Relaxed crystal structures

BiScS3 (R3c), relaxed in r2SCAN:
{"group": "R3c", "cell": {"a": 6.83, "c": 17.834}, "sites": [["Bi", "6a", 0, 0, 0], ["Sc", "6a", 0, 0, 0.1996], ["S", "18b", 0.0614, 0.3481, 0.2727]]}

ScReN3 (R3c), no spin, relaxed in r2SCAN:
{"group": "R3c", "cell": {"a": 5.284, "c": 13.975}, "sites": [["Sc", "6a", 0, 0, 0], ["Re", "6a", 0, 0, 0.2158], ["N", "18b", 0.0518, 0.3361, 0.2766]]}

ThTaN3 (R3m), relaxed in r2SCAN:
{"group": "R3m", "cell": {"a": 5.727, "c": 7.226}, "sites": [["Th", "3a", 0, 0, 0], ["Ta", "3a", 0, 0, 0.4574], ["N", "9b", 0.492, 0.508, 0.9157]]}
